Relaxed structures from a DFT study of an O vacancy near the interface of nitrided SiO2 on the polar faces of 4H-SiC

They can include metastable forms and reference structures, such as a clean host or a free molecule. Learned potentials proposed many of the starting structures, and made any amorphous part.

A periodic cell (C83H3N13O61Si122, charge +2), relaxed in r2SCAN:
282
Lattice="11.0972 0 0 -0.4268 11.089 0 -0.4669 -0.38 26.8402" pbc="T T T"
C 8.002 0.714 0.553
C 2.04 2.067 0.736
C 3.304 7.294 0.707
C 0.22 7.959 0.698
C 10.147 2.95 0.809
C 6.359 6.521 0.758
N 5.019 1.385 0.935
C 1.231 5.066 0.875
N 8.39 8.795 0.894
N 5.421 9.574 0.872
N 10.558 10.98 0.908
N 7.111 3.615 0.979
N 4.208 4.291 0.982
N 9.266 5.833 1.012
N 2.465 10.258 0.951
Si 9.745 1.145 1.316
Si 5.045 7.86 1.285
Si 2.009 8.559 1.336
Si 10.06 9.299 1.304
Si 7.119 10.016 1.257
Si 1.591 0.33 1.372
Si 6.695 1.911 1.359
Si 3.773 2.596 1.372
Si 0.779 3.341 1.439
Si 8.792 4.144 1.437
Si 5.857 4.783 1.44
Si 2.96 5.521 1.436
Si 8.065 7.085 1.408
Si 4.154 10.766 1.368
Si -0.142 6.258 1.473
C 9.699 1.142 3.223
C 5.01 7.779 3.205
C 2.008 8.503 3.236
C 10.14 9.247 3.22
C 7.144 10.037 3.192
C 1.593 0.384 3.262
C 6.725 1.864 3.252
C 3.728 2.598 3.271
C 0.761 3.341 3.306
C 8.847 4.096 3.307
C 5.871 4.835 3.309
C 2.898 5.57 3.305
C -0.104 6.295 3.326
C 7.996 7.064 3.286
C 4.157 10.74 3.258
Si 8.853 10.495 3.849
Si 6.292 0.147 3.88
Si 3.303 0.875 3.895
Si 0.315 1.611 3.891
Si 8.422 2.36 3.892
Si 5.441 3.096 3.902
Si 2.469 3.835 3.919
Si 10.562 4.569 3.927
Si 7.572 5.335 3.923
Si 4.599 6.069 3.907
Si 1.607 6.793 3.91
Si 9.705 7.546 3.908
Si 6.715 8.305 3.86
Si 3.726 9.012 3.864
Si 0.737 9.745 3.877
C 6.291 0.144 5.788
C 3.305 0.878 5.795
C 0.315 1.613 5.789
C 8.427 2.357 5.792
C 5.447 3.099 5.797
C 2.462 3.84 5.808
C 10.564 4.576 5.812
C 7.573 5.33 5.809
C 4.596 6.069 5.8
C 1.603 6.797 5.806
C 9.704 7.543 5.801
C 6.711 8.289 5.776
C 3.727 9.01 5.779
C 0.743 9.742 5.781
C 8.852 10.487 5.763
Si 1.597 0.377 6.397
Si 9.704 1.117 6.394
Si 6.722 1.865 6.413
Si 3.741 2.604 6.409
Si 0.75 3.341 6.41
Si 8.849 4.09 6.405
Si 5.868 4.829 6.416
Si 2.89 5.57 6.412
Si -0.112 6.311 6.409
Si 7.995 7.055 6.412
Si 5.01 7.79 6.41
Si 2.024 8.52 6.417
Si 10.134 9.265 6.407
Si 7.144 10.006 6.4
Si 4.156 10.735 6.408
C 1.599 0.372 8.289
C 9.704 1.113 8.285
C 6.722 1.868 8.315
C 3.745 2.606 8.296
C 0.749 3.343 8.304
C 8.844 4.094 8.288
C 5.863 4.825 8.314
C 2.891 5.569 8.302
C -0.115 6.316 8.297
C 7.997 7.05 8.318
C 5.008 7.784 8.314
C 2.024 8.519 8.329
C 10.138 9.267 8.313
C 7.143 10.002 8.306
C 4.155 10.733 8.318
Si -0.102 -0.096 8.93
Si 8.002 0.635 8.931
Si 5.012 1.374 8.934
Si 2.046 2.086 8.891
Si 10.107 2.845 8.874
Si 7.148 3.598 8.931
Si 4.157 4.329 8.935
Si 1.178 5.099 8.891
Si 9.287 5.808 8.924
Si 6.285 6.551 8.93
Si 3.304 7.286 8.948
Si 0.312 8.029 8.947
Si 8.43 8.78 8.925
Si 5.436 9.502 8.936
Si 2.444 10.243 8.95
C 10.095 2.845 10.739
C -0.097 -0.086 10.847
C 8.003 0.639 10.847
C 5.007 1.375 10.84
C 2.052 2.076 10.766
C 7.154 3.603 10.839
C 4.157 4.328 10.848
C 1.18 5.11 10.765
C 9.295 5.804 10.843
C 6.287 6.548 10.841
C 8.433 8.785 10.831
C 3.296 7.276 10.877
C 0.306 8.028 10.876
C 5.431 9.491 10.855
C 2.439 10.239 10.878
Si 0.741 3.34 11.171
Si 9.723 1.151 11.447
Si 6.713 1.88 11.443
Si 8.874 4.073 11.45
Si 8.011 7.048 11.391
Si 7.141 10.005 11.436
Si 1.598 0.402 11.503
Si 3.714 2.605 11.46
Si 5.866 4.817 11.458
Si 2.865 5.536 11.475
Si -0.096 6.286 11.482
Si 5 7.758 11.469
Si 2.013 8.51 11.492
Si 10.138 9.293 11.46
Si 4.156 10.74 11.454
C 0.734 3.339 12.905
C 6.701 1.887 13.32
C 8.021 7.049 13.271
C 4.157 10.733 13.35
C 9.734 1.177 13.361
C 3.692 2.615 13.381
C 8.901 4.071 13.413
C 5.892 4.82 13.372
C 2.85 5.496 13.414
C 2.015 8.501 13.414
C 10.129 9.314 13.376
C 7.131 10.006 13.371
C 1.593 0.419 13.525
C -0.096 6.27 13.478
C 4.986 7.726 13.463
Si 6.723 8.256 13.802
Si 0.359 1.852 13.932
Si 2.222 3.742 13.904
Si -0.369 4.402 13.93
Si 7.619 5.324 13.898
Si 9.707 7.582 13.92
Si 3.731 9.035 13.948
Si 6.265 0.175 13.953
Si 3.337 0.897 14.011
Si 8.413 2.362 13.954
Si 5.426 3.117 13.994
Si 8.836 10.559 13.973
Si 4.561 5.936 14.065
Si 1.626 6.726 14.055
Si 0.715 9.743 14.061
C 0.736 3.345 15.239
O 7.685 5.627 15.537
H 6.812 8.045 15.47
O 3.635 0.957 15.636
O 8.39 2.188 15.595
N 9.376 7.866 15.617
O 3.577 9.088 15.623
O 8.561 10.726 15.613
N 6.304 0.392 15.696
O 4.576 5.657 15.711
N 5.387 3.083 15.761
N 1.883 6.805 15.821
N 0.713 9.324 15.823
Si 7.977 7.101 16.109
Si 7.923 0.749 16.212
Si 2.192 8.498 16.155
Si 5.055 1.444 16.3
H 0.738 3.321 16.331
Si -0.608 8.577 16.715
Si 4.995 4.45 16.75
Si 1.343 6.59 17.425
O -0.123 7.218 17.507
O 7.735 7.213 17.659
O 7.888 0.827 17.788
O 3.861 3.887 17.814
O 6.069 5.139 17.773
O 2.315 8.086 17.812
O 4.866 1.483 17.909
O 9.963 9.445 17.947
Si 6.666 6.393 18.591
Si 3.888 2.521 18.72
O 1.426 5.646 18.726
O 2.384 1.91 18.792
O 0.026 0.651 18.911
O 5.55 7.523 18.894
O 1.778 10.336 19.01
Si 7.521 0.242 19.242
O 5.849 10.273 19.208
Si 2.24 8.844 19.35
Si 9.92 10.348 19.285
Si 1.561 0.706 19.448
O 8.387 10.483 19.664
O 7.513 5.907 19.848
Si 5.308 8.854 19.798
O 3.696 8.902 19.975
O 10.183 6.019 20.066
Si 0.684 6.274 20.11
O 1.221 7.833 20.075
O 7.377 1.554 20.154
O 4.428 2.671 20.221
O 8.816 3.793 20.717
Si 8.796 5.418 20.706
O -0.457 9.799 20.654
O 1.5 0.761 21.072
O 5.996 8.571 21.204
Si 7.821 2.636 21.286
O 1.245 5.631 21.458
Si 5.028 2.558 21.724
O 6.44 3.361 21.747
Si 0.197 10.704 21.863
O 7.64 10.412 22.141
O 5.412 1.045 22.185
O 8.59 5.986 22.189
O 8.544 1.858 22.506
Si 6.608 9.236 22.534
O 10.526 0.207 22.747
O 3.932 3.104 22.755
O 1.227 9.929 22.838
Si 8.947 0.365 23.005
Si 1.317 5.779 23.075
O 7.395 8.099 23.3
Si 7.753 6.547 23.447
O 5.412 9.851 23.417
O 2.383 6.922 23.456
Si 5.288 0.264 23.608
O 1.826 4.371 23.637
O 6.409 5.671 23.652
O -0.089 6.157 23.744
O 3.72 0.209 23.895
Si 3.194 3.648 24.08
Si 2.031 10.355 24.198
O 8.588 0.024 24.558
O 4.623 7.31 24.689
O 6.127 0.965 24.82
O 4.231 4.664 24.785
Si 5.325 5.849 24.832
O 8.643 6.533 24.773
Si 3.028 7.522 24.808
O 2.581 9.049 24.943
O 2.681 2.508 25.099
Si 10.129 6.066 25.108
O 1.501 0.126 25.16
O -0.029 2.176 25.218
O 8.3 2.384 25.352
Si 7.603 0.9 25.531
O 10.002 4.484 25.467
Si 1.435 1.653 25.709
Si 9.759 2.926 25.833
O 2.557 6.694 26.127
O -0.29 7.165 26.125
O 6.159 5.862 26.209
H 0.81 4.69 26.624

A periodic cell (C83H3N13O61Si122), relaxed in r2SCAN:
282
Lattice="11.0972 0 0 -0.4268 11.089 0 -0.4669 -0.38 26.8402" pbc="T T T"
C 7.995 0.712 0.551
C 2.037 2.065 0.722
C 6.351 6.514 0.749
C 3.296 7.29 0.693
C 0.214 7.952 0.684
C 10.142 2.945 0.804
N 5.016 1.379 0.931
C 1.228 5.061 0.868
N 8.386 8.789 0.888
N 5.417 9.569 0.868
N 2.461 10.252 0.946
N 10.554 10.974 0.901
N 7.106 3.608 0.978
N 4.205 4.285 0.975
N 9.26 5.824 1.008
Si 9.741 1.14 1.31
Si 5.039 7.853 1.275
Si 2.004 8.552 1.33
Si 10.057 9.292 1.298
Si 7.115 10.011 1.253
Si 1.588 0.327 1.361
Si 6.691 1.905 1.359
Si 3.769 2.59 1.366
Si 0.776 3.336 1.432
Si 8.788 4.137 1.435
Si 5.853 4.778 1.437
Si 2.956 5.516 1.428
Si 8.059 7.077 1.4
Si 4.15 10.759 1.363
Si -0.148 6.251 1.464
C 9.697 1.134 3.217
C 6.722 1.856 3.249
C 5.007 7.771 3.196
C 2.005 8.496 3.229
C 10.138 9.239 3.212
C 7.142 10.029 3.186
C 1.59 0.378 3.252
C 3.726 2.591 3.263
C 0.759 3.334 3.298
C 8.844 4.087 3.303
C 5.869 4.827 3.304
C 2.896 5.562 3.296
C -0.107 6.286 3.317
C 7.992 7.056 3.277
C 4.156 10.732 3.251
Si 8.851 10.487 3.847
Si 6.29 0.138 3.879
Si 3.3 0.867 3.892
Si 0.313 1.603 3.887
Si 8.421 2.352 3.892
Si 5.439 3.088 3.902
Si 2.467 3.827 3.916
Si 10.56 4.56 3.924
Si 7.57 5.327 3.922
Si 4.597 6.061 3.904
Si 1.604 6.785 3.906
Si 9.703 7.537 3.904
Si 6.713 8.296 3.857
Si 3.724 9.003 3.861
Si 0.735 9.737 3.873
C 6.292 0.133 5.782
C 3.305 0.867 5.787
C 0.315 1.603 5.781
C 8.428 2.347 5.787
C 5.447 3.088 5.792
C 2.462 3.829 5.8
C 10.564 4.565 5.804
C 7.574 5.32 5.804
C 4.596 6.058 5.794
C 1.603 6.786 5.797
C 9.704 7.532 5.792
C 6.711 8.278 5.769
C 3.727 8.998 5.771
C 0.743 9.732 5.773
C 8.852 10.477 5.756
Si 1.597 0.366 6.398
Si 9.705 1.106 6.396
Si 6.723 1.855 6.416
Si 3.742 2.593 6.411
Si 0.75 3.33 6.411
Si 8.85 4.079 6.408
Si 5.869 4.818 6.42
Si 2.891 5.558 6.413
Si -0.111 6.299 6.41
Si 7.996 7.045 6.415
Si 5.011 7.779 6.412
Si 2.024 8.508 6.418
Si 10.134 9.254 6.408
Si 7.145 9.994 6.403
Si 4.157 10.723 6.408
C 1.601 0.36 8.28
C 9.707 1.099 8.28
C 6.725 1.855 8.31
C 3.748 2.593 8.29
C 0.751 3.329 8.294
C 8.847 4.081 8.283
C 5.867 4.812 8.31
C 2.895 5.555 8.293
C -0.113 6.301 8.288
C 8.002 7.037 8.313
C 5.012 7.77 8.307
C 2.025 8.504 8.318
C 10.139 9.254 8.304
C 7.146 9.988 8.3
C 4.159 10.72 8.307
Si -0.098 -0.111 8.935
Si 8.005 0.621 8.937
Si 5.015 1.359 8.938
Si 2.048 2.073 8.895
Si 10.11 2.832 8.88
Si 7.153 3.585 8.94
Si 4.161 4.316 8.94
Si 1.181 5.086 8.894
Si 9.291 5.794 8.933
Si 6.29 6.538 8.937
Si 8.433 8.767 8.933
Si 5.439 9.488 8.94
Si 2.449 10.229 8.949
Si 3.307 7.271 8.951
Si 0.312 8.014 8.95
C 10.099 2.829 10.736
C -0.091 -0.103 10.84
C 8.007 0.621 10.842
C 5.013 1.357 10.833
C 2.056 2.062 10.759
C 7.163 3.588 10.84
C 4.164 4.313 10.842
C 1.185 5.095 10.756
C 9.301 5.787 10.841
C 6.297 6.533 10.837
C 8.439 8.771 10.83
C 5.436 9.474 10.847
C 3.302 7.258 10.862
C 0.305 8.009 10.859
C 2.446 10.223 10.856
Si 0.745 3.329 11.182
Si 8.022 7.033 11.408
Si 7.143 9.987 11.448
Si 1.609 0.381 11.508
Si 9.729 1.133 11.454
Si 6.718 1.863 11.45
Si 3.72 2.589 11.461
Si 8.887 4.059 11.472
Si 5.875 4.803 11.466
Si 2.866 5.522 11.487
Si -0.089 6.268 11.504
Si 5.005 7.74 11.479
Si 2.012 8.492 11.487
Si 10.148 9.275 11.475
Si 4.158 10.719 11.459
C 0.729 3.33 12.907
C 6.707 1.869 13.321
C 8.036 7.037 13.277
C 4.159 10.704 13.346
C 9.739 1.156 13.355
C 3.704 2.594 13.367
C 8.916 4.056 13.429
C 5.902 4.808 13.37
C 2.85 5.479 13.406
C 4.993 7.707 13.44
C 2.009 8.48 13.358
C 10.142 9.3 13.38
C 7.133 9.987 13.369
C 1.609 0.389 13.488
C -0.084 6.25 13.46
Si 6.728 8.233 13.833
Si 0.385 1.816 13.914
Si 2.228 3.716 13.902
Si 7.633 5.314 13.911
Si 9.736 7.565 13.942
Si 6.261 0.153 13.957
Si 3.342 0.873 13.999
Si 8.425 2.347 13.958
Si 5.431 3.106 13.996
Si -0.34 4.394 14.009
Si 3.701 8.991 13.95
Si 8.841 10.538 13.974
Si 4.554 5.928 14.054
Si 1.632 6.733 14.1
Si 0.751 9.71 14.089
C 0.779 3.238 15.224
O 7.694 5.627 15.545
H 6.853 8.039 15.46
O 3.631 0.954 15.622
O 8.388 2.174 15.596
N 9.426 7.869 15.64
O 3.527 8.986 15.571
O 8.541 10.719 15.604
N 6.293 0.391 15.697
O 4.582 5.661 15.691
N 5.379 3.086 15.762
N 1.782 6.779 15.819
N 0.759 9.342 15.82
Si 8.059 7.073 16.144
Si 7.912 0.738 16.214
Si 5.04 1.443 16.301
H 0.771 3.227 16.311
Si 2.193 8.368 16.306
Si 4.981 4.47 16.746
Si -0.548 8.652 16.74
Si 0.58 5.926 17.052
O 0.009 7.44 17.619
O 7.74 7.223 17.674
O 7.87 0.823 17.791
O 3.873 3.895 17.816
O 6.051 5.176 17.764
O 2.632 8.405 17.844
O 4.845 1.483 17.91
O 9.902 9.594 17.881
O 1.242 5.609 18.634
Si 6.644 6.424 18.595
Si 3.901 2.548 18.731
O 0.06 0.718 18.942
O 2.397 1.983 18.886
O 5.555 7.572 18.909
O 1.83 10.426 19.195
Si 7.538 0.282 19.27
Si 2.325 8.89 19.338
O 5.879 10.307 19.291
Si 9.943 10.412 19.266
Si 1.578 0.767 19.529
O 8.426 10.58 19.718
Si 5.308 8.877 19.849
O 7.468 5.902 19.855
Si 0.679 6.351 19.959
O 10.133 6.17 20.07
O 1.29 7.878 20.053
O 3.73 8.965 20.14
O 7.401 1.625 20.152
O 4.51 2.711 20.212
O -0.454 9.835 20.644
Si 8.799 5.501 20.692
O 8.845 3.866 20.762
O 1.434 0.859 21.157
O 6.072 8.534 21.22
Si 7.864 2.686 21.295
O 1.183 5.695 21.377
Si 5.067 2.578 21.72
O 6.479 3.374 21.807
Si 0.189 10.716 21.861
O 5.422 1.056 22.183
O 8.553 6.066 22.182
O 7.613 10.438 22.168
O 8.594 1.874 22.501
Si 6.607 9.24 22.551
O 3.954 3.106 22.748
O 10.523 0.152 22.802
O 1.233 9.937 22.828
Si 8.953 0.375 23.009
Si 1.289 5.806 22.97
O 2.357 6.93 23.438
O 7.381 8.144 23.398
O 5.383 9.853 23.405
O 1.817 4.393 23.536
Si 7.735 6.583 23.455
Si 5.28 0.27 23.594
O 6.385 5.706 23.648
O -0.096 6.156 23.723
O 3.716 0.226 23.906
Si 3.165 3.675 24.027
Si 2.027 10.362 24.18
O 8.588 0.046 24.571
O 4.593 7.324 24.705
O 6.117 0.963 24.82
O 4.192 4.687 24.764
Si 5.295 5.863 24.82
O 8.632 6.506 24.78
Si 2.992 7.524 24.788
O 2.562 9.055 24.941
O 2.636 2.551 25.067
Si 10.131 6.061 25.081
O 1.505 0.134 25.157
O -0.053 2.161 25.214
O 8.276 2.403 25.361
Si 7.59 0.91 25.526
O 10.014 4.482 25.467
Si 1.425 1.662 25.688
Si 9.747 2.928 25.827
O 2.527 6.698 26.119
O -0.299 7.16 26.113
O 6.133 5.85 26.2
H 0.805 4.685 26.618

A periodic cell (C83H3N13O61Si122), relaxed in r2SCAN:
282
Lattice="11.0972 0 0 -0.4268 11.089 0 -0.4669 -0.38 26.8402" pbc="T T T"
C 7.986 0.693 0.535
C 2.024 2.056 0.721
C 3.287 7.288 0.71
C 0.207 7.949 0.699
C 10.125 2.939 0.795
C 6.342 6.516 0.768
N 5.001 1.378 0.924
C 1.209 5.059 0.868
N 8.371 8.786 0.894
N 5.401 9.566 0.872
N 2.445 10.25 0.946
N 10.54 10.971 0.901
N 7.091 3.61 0.969
N 4.187 4.286 0.979
N 9.247 5.828 1.011
Si 9.724 1.134 1.311
Si 6.678 1.902 1.346
Si 5.026 7.854 1.294
Si 1.99 8.552 1.343
Si 10.042 9.29 1.305
Si 7.1 10.006 1.261
Si 1.572 0.324 1.371
Si 3.754 2.589 1.37
Si 0.758 3.332 1.429
Si 8.772 4.138 1.433
Si 5.838 4.777 1.442
Si 2.939 5.515 1.437
Si 8.047 7.078 1.418
Si 4.134 10.759 1.368
Si -0.163 6.252 1.477
C 9.676 1.137 3.215
C 6.704 1.859 3.241
C 4.988 7.777 3.207
C 1.986 8.502 3.237
C 10.119 9.243 3.217
C 7.122 10.033 3.19
C 1.57 0.382 3.257
C 3.705 2.594 3.264
C 0.738 3.337 3.295
C 8.825 4.092 3.3
C 5.849 4.831 3.307
C 2.874 5.567 3.301
C -0.126 6.292 3.325
C 7.975 7.061 3.288
C 4.135 10.737 3.254
Si 6.269 0.145 3.882
Si 3.279 0.873 3.899
Si 0.291 1.609 3.891
Si 8.399 2.357 3.893
Si 5.419 3.092 3.903
Si 2.445 3.832 3.92
Si 10.539 4.565 3.929
Si 7.55 5.332 3.928
Si 4.576 6.066 3.912
Si 1.584 6.791 3.917
Si 9.684 7.543 3.915
Si 6.693 8.302 3.868
Si 3.703 9.011 3.872
Si 0.714 9.743 3.883
Si 8.83 10.492 3.853
C 6.264 0.146 5.784
C 3.278 0.88 5.792
C 0.289 1.615 5.783
C 8.401 2.359 5.786
C 5.42 3.1 5.792
C 2.435 3.842 5.802
C 10.538 4.577 5.807
C 7.547 5.331 5.807
C 4.569 6.071 5.798
C 1.577 6.8 5.805
C 9.678 7.545 5.8
C 6.684 8.291 5.775
C 3.7 9.012 5.778
C 0.717 9.745 5.781
C 8.826 10.489 5.76
Si 1.569 0.381 6.408
Si 9.678 1.119 6.401
Si 6.695 1.868 6.42
Si 3.713 2.607 6.418
Si 0.723 3.343 6.416
Si 8.822 4.092 6.413
Si 5.841 4.831 6.425
Si 2.864 5.572 6.422
Si -0.139 6.313 6.419
Si 7.968 7.058 6.423
Si 4.982 7.793 6.422
Si 1.997 8.523 6.429
Si 10.107 9.267 6.418
Si 7.117 10.008 6.41
Si 4.13 10.738 6.418
C 1.569 0.381 8.291
C 9.676 1.119 8.281
C 6.691 1.875 8.309
C 3.712 2.613 8.296
C 0.72 3.349 8.295
C 8.815 4.101 8.284
C 5.832 4.833 8.312
C 2.861 5.576 8.299
C -0.146 6.322 8.296
C 7.966 7.057 8.314
C 4.976 7.792 8.313
C 1.992 8.526 8.328
C 10.106 9.274 8.312
C 7.112 10.008 8.304
C 4.125 10.74 8.316
Si -0.133 -0.091 8.945
Si 7.972 0.644 8.94
Si 4.981 1.382 8.943
Si 2.011 2.097 8.909
Si 10.08 2.854 8.882
Si 7.118 3.607 8.941
Si 4.126 4.338 8.947
Si 1.147 5.104 8.901
Si 9.253 5.817 8.939
Si 6.254 6.561 8.946
Si 8.398 8.786 8.942
Si 3.273 7.294 8.964
Si 0.279 8.036 8.961
Si 5.406 9.509 8.952
Si 2.414 10.252 8.963
C 10.067 2.856 10.732
C 7.971 0.652 10.836
C 4.973 1.387 10.837
C 2.011 2.094 10.778
C 7.121 3.618 10.834
C 4.121 4.34 10.847
C 1.147 5.119 10.761
C 9.255 5.82 10.837
C 6.25 6.563 10.838
C 8.397 8.797 10.832
C -0.129 -0.081 10.853
C 3.262 7.29 10.877
C 0.268 8.037 10.873
C 5.397 9.503 10.854
C 2.406 10.252 10.879
Si 0.698 3.363 11.214
Si 6.683 1.894 11.444
Si 7.969 7.064 11.434
Si 1.566 0.415 11.523
Si 9.691 1.166 11.453
Si 3.679 2.618 11.472
Si 8.85 4.088 11.465
Si 5.833 4.836 11.467
Si 2.827 5.55 11.49
Si -0.136 6.289 11.499
Si 4.969 7.77 11.506
Si 1.972 8.521 11.502
Si 10.097 9.295 11.484
Si 7.106 10.018 11.46
Si 4.126 10.751 11.467
C 0.664 3.39 12.943
C 6.664 1.906 13.312
C 7.968 7.073 13.284
C 7.097 10.029 13.345
C 9.703 1.195 13.351
C 3.657 2.631 13.38
C 8.861 4.087 13.378
C 5.846 4.845 13.362
C 2.81 5.517 13.423
C -0.139 6.288 13.428
C 4.95 7.748 13.445
C 1.965 8.524 13.413
C 10.08 9.322 13.397
C 4.126 10.748 13.358
C 1.564 0.438 13.525
Si 6.252 0.184 13.946
Si 0.33 1.881 13.938
Si 8.385 2.394 13.931
Si 2.175 3.758 13.916
Si 7.58 5.348 13.91
Si 3.696 9.036 13.943
Si 3.312 0.915 14.024
Si 5.395 3.146 13.981
Si 1.554 6.743 14.029
Si 9.646 7.578 13.958
Si 6.697 8.281 13.986
Si 8.788 10.574 13.953
Si 10.655 4.462 14.086
Si 4.529 5.976 14.065
Si 0.665 9.768 14.08
C 0.757 3.31 15.263
O 7.686 5.501 15.52
H 6.717 8.295 15.464
O 8.378 2.212 15.571
O 3.514 9.092 15.61
O 8.56 10.746 15.594
N 6.309 0.416 15.695
O 3.642 0.985 15.651
N 5.381 3.113 15.744
O 4.542 5.682 15.713
N 9.471 7.653 15.659
N 1.75 6.834 15.797
N 0.665 9.397 15.853
Si 2.121 8.517 16.146
Si 7.933 0.77 16.189
Si 5.075 1.48 16.289
Si 9.142 5.947 16.251
H 0.776 3.277 16.355
Si 5.037 4.496 16.735
Si 10.396 8.602 16.699
Si 1.233 6.591 17.395
O 8.503 6.344 17.722
O -0.07 7.459 17.714
O 7.967 0.893 17.768
O 3.912 3.918 17.821
O 6.117 5.14 17.767
O 2.351 8.061 17.766
O 4.964 1.527 17.913
O 9.719 9.503 17.872
Si 7.082 6.248 18.444
O 6.307 7.691 18.545
O 0.356 0.477 18.734
Si 4.012 2.573 18.736
O 1.373 5.646 18.701
O 2.555 1.883 18.901
O 2.174 10.285 19.206
Si 10.03 10.361 19.195
Si 7.675 0.381 19.255
Si 2.53 8.725 19.303
O 6.103 10.312 19.259
Si 1.792 0.603 19.469
O 4.08 8.591 19.643
Si 5.697 8.767 19.583
O 9.069 -0.217 19.78
O 7.506 5.814 19.948
O 7.407 1.702 20.138
Si 0.76 6.305 20.121
O 1.518 7.781 20.146
O 4.583 2.804 20.223
O 10.24 6.128 20.171
O -0.355 9.701 20.539
Si 8.854 5.468 20.763
O 8.951 3.839 20.86
O 1.513 0.702 21.074
O 6.213 8.416 21.066
Si 7.914 2.679 21.336
O 1.282 5.587 21.463
Si 5.117 2.613 21.734
Si 0.23 10.593 21.792
O 6.545 3.374 21.879
O 5.429 1.067 22.134
O 7.607 10.383 22.115
O 8.621 6.07 22.237
Si 6.597 9.169 22.429
O 8.629 1.8 22.497
O 10.537 0.04 22.687
O 3.991 3.123 22.764
O 1.249 9.85 22.813
Si 8.977 0.289 22.965
Si 1.329 5.753 23.071
O 5.298 9.778 23.169
O 7.322 8.119 23.373
Si 5.282 0.205 23.497
Si 7.748 6.58 23.478
O 2.376 6.912 23.467
O 1.851 4.356 23.652
O 6.425 5.667 23.678
O 3.718 0.195 23.831
O -0.078 6.117 23.756
Si 3.221 3.635 24.081
Si 2.037 10.336 24.157
O 8.642 -0.029 24.536
O 6.157 0.807 24.742
O 4.618 7.3 24.696
O 4.242 4.652 24.814
Si 5.329 5.845 24.843
O 8.649 6.57 24.8
Si 3.024 7.519 24.81
O 2.6 9.054 24.941
O 1.507 0.12 25.114
O 2.694 2.486 25.089
Si 10.123 6.049 25.108
O -0.033 2.17 25.207
O 8.286 2.326 25.328
Si 7.618 0.824 25.488
O 9.951 4.463 25.452
Si 1.435 1.639 25.688
Si 9.736 2.899 25.816
O 2.547 6.697 26.129
O -0.283 7.139 26.13
O 6.16 5.871 26.22
H 0.788 4.687 26.618
